Relaxed structures from a DFT study of Si substituting for Co at the coincidence interface of B20 CoSi(001) with Ti-terminated TiN(111)

They can include metastable forms and reference structures, such as a clean host or a free molecule. Learned potentials proposed many of the starting structures, and made any amorphous part.

A slab (Co71N45Si73Ti60, net moment 9.2 μB), relaxed in r2SCAN with the first 54 atoms held:
249
Lattice="8.7644 0 0 -4.3822 13.1466 0 0 0 34.04" pbc="T T F"
N 2.917 3.534 12.516
N 0.014 3.611 12.501
N -1.472 6.168 12.519
N 1.44 6.208 12.533
N 4.38 0.949 12.618
N 1.45 0.997 12.553
N 7.294 0.954 12.572
N 5.823 3.569 12.569
N 4.365 6.162 12.551
N -0.006 8.824 12.609
N 2.901 8.774 12.597
N 5.819 8.817 12.614
N -1.475 11.44 12.634
N 4.403 11.509 12.608
N 1.457 11.472 12.668
Ti 7.329 2.768 13.596
Ti 2.895 5.268 13.582
Ti 2.973 10.552 13.641
Ti 0.004 0.122 13.714
Ti 2.877 0.099 13.688
Ti -0.015 5.352 13.735
Ti -1.472 7.897 13.672
Ti 5.854 0.094 13.85
Ti 4.371 2.693 13.777
Ti 1.453 2.789 13.754
Ti 5.835 5.296 13.75
Ti 1.444 7.903 13.841
Ti 4.337 7.865 13.765
Ti -2.953 10.542 13.784
Ti -0.01 10.596 13.877
Si 2.731 1.835 15.731
Co -0.924 4.048 15.664
Co 3.558 4.154 15.66
Si 2.69 6.474 15.738
Si 6.923 1.785 15.807
Si -1.687 6.347 15.753
Co -0.784 8.612 15.798
Co 3.519 8.699 15.791
Co -0.718 12.825 15.825
Co 3.406 12.785 15.813
Si -1.666 10.73 15.935
Si 2.469 10.727 15.968
Si 1.313 4.169 16.13
Si -3.056 12.839 16.119
Si 5.69 4.057 16.34
Si 5.723 8.518 16.328
Co 0.435 1.923 16.429
Co 0.453 6.366 16.543
Co 4.849 6.366 16.525
Si 1.326 8.508 16.544
Co 4.838 10.729 16.612
Si 1.307 12.811 16.645
Co 4.795 1.92 16.656
Co 0.402 10.696 16.824
Si 2.882 6.997 4.617
Ti -0.009 0.084 6.52
Ti 2.912 0.078 6.525
Ti 5.834 0.085 6.523
Ti 1.453 2.707 6.504
Ti 4.371 2.704 6.508
Ti 7.297 2.714 6.502
Ti 0.006 5.358 6.486
Ti 2.914 5.377 6.53
Ti 5.821 5.361 6.492
Ti -1.472 8.005 6.514
Ti 1.486 7.983 6.525
Ti 4.333 7.978 6.517
Ti -2.93 10.612 6.532
Ti -0.013 10.612 6.535
Ti 2.912 10.607 6.534
N -0.01 1.832 7.633
N 2.915 1.829 7.64
N 5.834 1.832 7.637
N -1.472 4.471 7.599
N 1.442 4.463 7.622
N 4.386 4.462 7.623
N -0.016 7.101 7.622
N 5.837 7.103 7.625
N 2.912 7.107 7.723
N -1.471 9.731 7.663
N 1.452 9.742 7.664
N 4.37 9.738 7.66
N -2.928 12.348 7.658
N -0.009 12.349 7.66
N 2.91 12.346 7.653
Ti -0.015 3.585 8.826
Ti 2.917 3.586 8.836
Ti 5.834 3.578 8.829
Ti -1.471 6.209 8.828
Ti 1.439 6.208 8.843
Ti 4.373 0.946 8.862
Ti 7.293 0.949 8.855
Ti 1.454 0.953 8.852
Ti 4.384 6.205 8.85
Ti -2.935 8.842 8.864
Ti -0.007 8.841 8.866
Ti 2.91 8.862 8.888
Ti -1.465 11.472 8.885
Ti 1.45 11.47 8.881
Ti 4.372 11.473 8.872
N -0.009 0.075 10.125
N 2.92 0.064 10.126
N 5.829 0.07 10.137
N 1.455 2.704 10.091
N 4.38 2.698 10.096
N 7.291 2.702 10.094
N -0.013 5.344 10.093
N 2.915 5.332 10.088
N 5.833 5.336 10.093
N -1.475 7.964 10.116
N 1.445 7.973 10.129
N 4.374 7.968 10.123
N -2.929 10.591 10.139
N 2.908 10.592 10.145
N -0.009 10.59 10.152
Ti 0.005 1.829 11.338
Ti 1.439 4.446 11.306
Ti 4.392 4.441 11.347
Ti -1.482 4.471 11.336
Ti 2.917 1.825 11.354
Ti 5.828 1.813 11.357
Ti -0.007 7.092 11.362
Ti 2.906 7.093 11.36
Ti 5.821 7.079 11.368
Ti -1.464 9.723 11.412
Ti 1.434 9.722 11.424
Ti 4.374 9.714 11.398
Ti -2.937 12.327 11.367
Ti 0.008 12.328 11.439
Ti 2.908 12.354 11.4
Co 2.56 0.958 17.848
Co -1.782 5.374 17.845
Co 2.594 5.376 17.805
Co 7.02 0.998 17.944
Si -0.874 3.224 17.88
Si 3.456 3.245 17.884
Si -0.892 7.61 17.943
Si 3.506 7.626 17.929
Co -1.81 9.731 17.966
Co 2.616 9.76 18.011
Si -0.923 12.005 18.04
Si 3.509 11.985 18.011
Si 0.466 1.04 18.704
Si 0.474 5.404 18.677
Si 4.842 5.406 18.678
Si 4.836 1.048 18.779
Co 1.345 3.162 18.76
Co 5.741 3.177 18.788
Co 1.357 7.539 18.813
Co 5.729 7.533 18.802
Si 4.841 9.791 18.774
Si 0.468 9.778 18.858
Co -3.041 11.929 18.857
Co 1.355 11.947 18.902
Co -0.842 4.103 20.047
Co 3.52 4.102 20.04
Si 2.644 1.869 20.123
Si 7.048 1.877 20.141
Si -1.723 6.22 20.121
Si 2.661 6.223 20.117
Co -0.864 8.449 20.11
Co 3.534 8.456 20.107
Co -0.87 12.882 20.123
Co 3.545 12.88 20.121
Si -1.733 10.61 20.185
Si 2.668 10.621 20.196
Si 1.291 4.053 20.927
Si 5.67 4.054 20.928
Co 0.423 1.919 21.002
Co 4.792 1.92 21
Co 0.418 6.275 20.994
Co 4.795 6.272 20.988
Si 1.293 8.406 20.976
Si 5.67 8.409 20.966
Co 0.41 10.662 21.047
Co 4.8 10.663 21.033
Si -3.099 12.819 20.981
Si 1.281 12.824 20.994
Co 2.606 0.998 22.286
Co 6.991 1.001 22.287
Si -0.899 3.235 22.327
Si 3.479 3.237 22.321
Co -1.773 5.361 22.276
Co 2.603 5.367 22.282
Si -0.906 7.591 22.343
Si 3.478 7.591 22.346
Co -1.78 9.735 22.305
Co 2.605 9.736 22.305
Si -0.909 11.991 22.354
Si 3.481 11.993 22.351
Si 0.468 1.039 23.142
Si 4.848 1.047 23.145
Si 0.467 5.417 23.145
Si 4.848 5.415 23.139
Co 1.34 3.183 23.19
Co 5.719 3.187 23.198
Co 5.714 7.548 23.212
Co 1.329 7.551 23.221
Si 0.47 9.788 23.17
Si 4.849 9.786 23.162
Co -3.048 11.938 23.217
Co 1.337 11.947 23.211
Si 2.655 1.864 24.542
Si 7.038 1.873 24.542
Co -0.833 4.109 24.487
Co 3.543 4.111 24.474
Si -1.738 6.227 24.545
Co -0.859 8.474 24.494
Co 3.53 8.48 24.493
Co -0.839 12.874 24.48
Co 3.545 12.871 24.481
Si 2.64 6.249 24.576
Si -1.738 10.62 24.561
Si 2.651 10.629 24.553
Si 1.306 4.027 25.334
Co 0.412 1.875 25.357
Co 4.788 1.898 25.366
Si 5.675 4.044 25.368
Co 0.4 6.3 25.427
Co 4.79 6.252 25.391
Si 1.261 8.414 25.405
Si 5.647 8.418 25.378
Co 4.785 10.637 25.383
Co 0.397 10.674 25.362
Si -3.093 12.796 25.364
Si 1.288 12.82 25.352
Co 2.655 0.947 26.643
Co 7.036 0.957 26.642
Co 2.594 9.697 26.648
Co -1.732 5.35 26.691
Co 2.626 5.346 26.67
Co -1.722 9.708 26.69
Si -0.943 7.572 26.786
Si -0.87 3.15 26.897
Si 3.53 3.182 26.935
Si 3.431 7.559 26.886
Si -0.847 11.972 26.942
Si 3.533 11.957 26.912
Co 1.34 3.089 27.434
Si 0.508 0.94 27.515
Si 4.888 0.975 27.527
Co 5.713 3.134 27.491
Si 0.474 5.182 27.458
Co 5.648 7.513 27.51
Si 0.497 9.845 27.535
Co -3.051 11.885 27.488
Co 1.357 11.946 27.481
Si 4.857 5.321 27.553
Si 4.847 9.723 27.552

A slab (Co71N45Si73Ti60, net moment 10.9 μB), relaxed in r2SCAN with the first 54 atoms held:
249
Lattice="8.7644 0 0 -4.3822 13.1466 0 0 0 34.04" pbc="T T F"
N 2.917 3.534 12.516
N 0.014 3.611 12.501
N -1.472 6.168 12.519
N 1.44 6.208 12.533
N 4.38 0.949 12.618
N 1.45 0.997 12.553
N 7.294 0.954 12.572
N 5.823 3.569 12.569
N 4.365 6.162 12.551
N -0.006 8.824 12.609
N 2.901 8.774 12.597
N 5.819 8.817 12.614
N -1.475 11.44 12.634
N 4.403 11.509 12.608
N 1.457 11.472 12.668
Ti 7.329 2.768 13.596
Ti 2.895 5.268 13.582
Ti 2.973 10.552 13.641
Ti 0.004 0.122 13.714
Ti 2.877 0.099 13.688
Ti -0.015 5.352 13.735
Ti -1.472 7.897 13.672
Ti 5.854 0.094 13.85
Ti 4.371 2.693 13.777
Ti 1.453 2.789 13.754
Ti 5.835 5.296 13.75
Ti 1.444 7.903 13.841
Ti 4.337 7.865 13.765
Ti -2.953 10.542 13.784
Ti -0.01 10.596 13.877
Si 2.731 1.835 15.731
Co -0.924 4.048 15.664
Co 3.558 4.154 15.66
Si 2.69 6.474 15.738
Si 6.923 1.785 15.807
Si -1.687 6.347 15.753
Co -0.784 8.612 15.798
Co 3.519 8.699 15.791
Co -0.718 12.825 15.825
Co 3.406 12.785 15.813
Si -1.666 10.73 15.935
Si 2.469 10.727 15.968
Si 1.313 4.169 16.13
Si -3.056 12.839 16.119
Si 5.69 4.057 16.34
Si 5.723 8.518 16.328
Co 0.435 1.923 16.429
Co 0.453 6.366 16.543
Co 4.849 6.366 16.525
Si 1.326 8.508 16.544
Co 4.838 10.729 16.612
Si 1.307 12.811 16.645
Co 4.795 1.92 16.656
Co 0.402 10.696 16.824
Ti -0.01 0.081 6.525
Ti 2.912 0.08 6.527
Ti 5.834 0.082 6.527
Ti 1.451 2.716 6.506
Ti 4.373 2.715 6.508
Ti 7.296 2.717 6.51
Ti -0.01 5.357 6.502
Ti 2.911 5.357 6.504
Ti 5.835 5.36 6.505
Ti -1.471 7.991 6.52
Ti 1.449 7.992 6.52
Ti 4.374 7.991 6.521
Ti -2.931 10.608 6.531
Ti -0.011 10.607 6.534
Ti 2.912 10.61 6.536
N -0.01 1.831 7.635
N 2.915 1.831 7.636
N 5.833 1.831 7.638
N -1.473 4.468 7.623
N 1.453 4.468 7.624
N 4.373 4.469 7.624
N -0.011 7.105 7.639
N 2.912 7.104 7.637
N 5.833 7.106 7.642
N -1.47 9.73 7.661
N 1.451 9.73 7.662
N 4.371 9.729 7.66
N 2.91 12.35 7.658
N -2.928 12.35 7.658
N -0.009 12.35 7.66
Ti -0.013 3.582 8.833
Ti 2.917 3.58 8.838
Ti 5.832 3.575 8.835
Ti -1.471 6.214 8.845
Ti 1.453 6.214 8.834
Ti 4.37 6.211 8.841
Ti 4.373 0.946 8.862
Ti 7.293 0.949 8.858
Ti 1.454 0.953 8.853
Ti -2.93 8.847 8.875
Ti -0.011 8.845 8.874
Ti 2.909 8.843 8.872
Ti -1.464 11.472 8.885
Ti 1.45 11.469 8.883
Ti 4.373 11.471 8.874
N -0.009 0.074 10.124
N 2.92 0.064 10.126
N 5.829 0.068 10.136
N 1.457 2.704 10.092
N 4.378 2.697 10.097
N 7.291 2.704 10.094
N -0.01 5.345 10.091
N 2.914 5.334 10.084
N 5.83 5.337 10.091
N -1.475 7.966 10.121
N 1.448 7.971 10.124
N 4.372 7.966 10.119
N -2.929 10.59 10.14
N 2.908 10.589 10.141
N -0.009 10.589 10.152
Ti 0.006 1.829 11.339
Ti 1.438 4.448 11.306
Ti 4.392 4.443 11.346
Ti -1.482 4.471 11.341
Ti 2.917 1.825 11.356
Ti 5.827 1.812 11.358
Ti -0.004 7.092 11.363
Ti 2.906 7.094 11.361
Ti 5.819 7.078 11.369
Ti -1.464 9.723 11.417
Ti 1.437 9.722 11.421
Ti 4.372 9.714 11.395
Ti -2.937 12.325 11.366
Ti 0.008 12.326 11.438
Ti 2.908 12.355 11.401
Co 2.559 0.958 17.849
Co -1.781 5.373 17.844
Co 2.594 5.375 17.805
Co 7.019 0.998 17.945
Si -0.875 3.224 17.88
Si 3.455 3.244 17.884
Si -0.893 7.609 17.941
Si 3.507 7.626 17.927
Co -1.81 9.731 17.966
Co 2.616 9.76 18.011
Si -0.924 12.006 18.04
Si 3.509 11.986 18.012
Si 0.465 1.039 18.705
Si 0.473 5.403 18.676
Si 4.842 5.405 18.676
Si 4.835 1.048 18.78
Co 1.345 3.161 18.761
Co 5.74 3.176 18.789
Co 1.358 7.539 18.811
Co 5.729 7.534 18.801
Si 4.841 9.791 18.773
Si 0.468 9.779 18.855
Co -3.042 11.931 18.858
Co 1.355 11.948 18.902
Co -0.843 4.101 20.048
Co 3.521 4.101 20.04
Si 2.643 1.869 20.125
Si 7.047 1.876 20.144
Si -1.724 6.217 20.119
Si 2.662 6.221 20.114
Co -0.865 8.449 20.108
Co 3.533 8.456 20.107
Co -0.872 12.883 20.124
Co 3.542 12.879 20.125
Si -1.736 10.612 20.183
Si 2.668 10.621 20.197
Si 1.29 4.05 20.927
Si 5.672 4.052 20.93
Co 0.42 1.919 21.005
Co 4.791 1.919 21.003
Co 0.417 6.271 20.989
Co 4.798 6.268 20.986
Si 1.294 8.407 20.968
Si 5.669 8.41 20.963
Co 0.408 10.667 21.04
Co 4.799 10.663 21.036
Si -3.103 12.82 20.983
Si 1.281 12.826 20.996
Co 2.603 1.001 22.29
Co 6.99 1 22.294
Si -0.899 3.233 22.332
Si 3.477 3.235 22.325
Co -1.768 5.36 22.282
Co 2.609 5.362 22.277
Si -0.912 7.588 22.329
Si 3.485 7.591 22.337
Co -1.784 9.739 22.304
Co 2.605 9.736 22.31
Si -0.914 11.996 22.353
Si 3.478 11.992 22.355
Si 0.465 1.038 23.148
Si 4.844 1.044 23.147
Si 0.47 5.411 23.144
Si 4.853 5.408 23.134
Si 0.455 9.797 23.146
Co 1.337 3.186 23.203
Co 5.718 3.186 23.203
Co 1.33 7.539 23.197
Co 5.714 7.548 23.209
Si 4.846 9.789 23.166
Co -3.053 11.94 23.221
Co 1.332 11.941 23.217
Si 2.652 1.867 24.543
Si 7.034 1.867 24.546
Co -0.821 4.11 24.498
Co 3.539 4.11 24.486
Si -1.72 6.229 24.548
Si 2.657 6.238 24.546
Co -0.856 8.472 24.478
Co 3.533 8.472 24.501
Co -0.842 12.87 24.49
Co 3.541 12.863 24.494
Si -1.736 10.626 24.558
Si 2.657 10.632 24.571
Si 1.28 8.469 25.263
Co 0.406 1.879 25.368
Co 4.785 1.893 25.369
Si 1.303 4.036 25.363
Si 5.668 4.037 25.369
Co 4.801 6.25 25.379
Si 5.676 8.425 25.354
Co 4.787 10.635 25.402
Co 0.403 10.655 25.377
Si -3.1 12.796 25.37
Si 1.283 12.812 25.358
Co 0.438 6.333 25.458
Co 2.637 0.96 26.644
Co 7.021 0.945 26.65
Co -1.739 5.332 26.676
Co 2.608 5.379 26.686
Co -1.728 9.717 26.682
Co 2.545 9.654 26.684
Si -0.947 7.578 26.825
Si 3.606 7.609 26.83
Si -0.893 3.124 26.899
Si 3.515 3.198 26.922
Si 3.522 11.939 26.941
Si -0.864 12 26.918
Si 0.491 0.938 27.528
Si 4.87 0.977 27.531
Co 1.323 3.092 27.466
Co 5.693 3.132 27.492
Co 5.697 7.51 27.511
Co -3.059 11.892 27.499
Co 1.34 11.942 27.499
Si 0.382 5.142 27.572
Si 4.874 5.334 27.565
Si 1.385 7.357 27.595
Si 4.875 9.732 27.579
Si 0.41 9.887 27.578
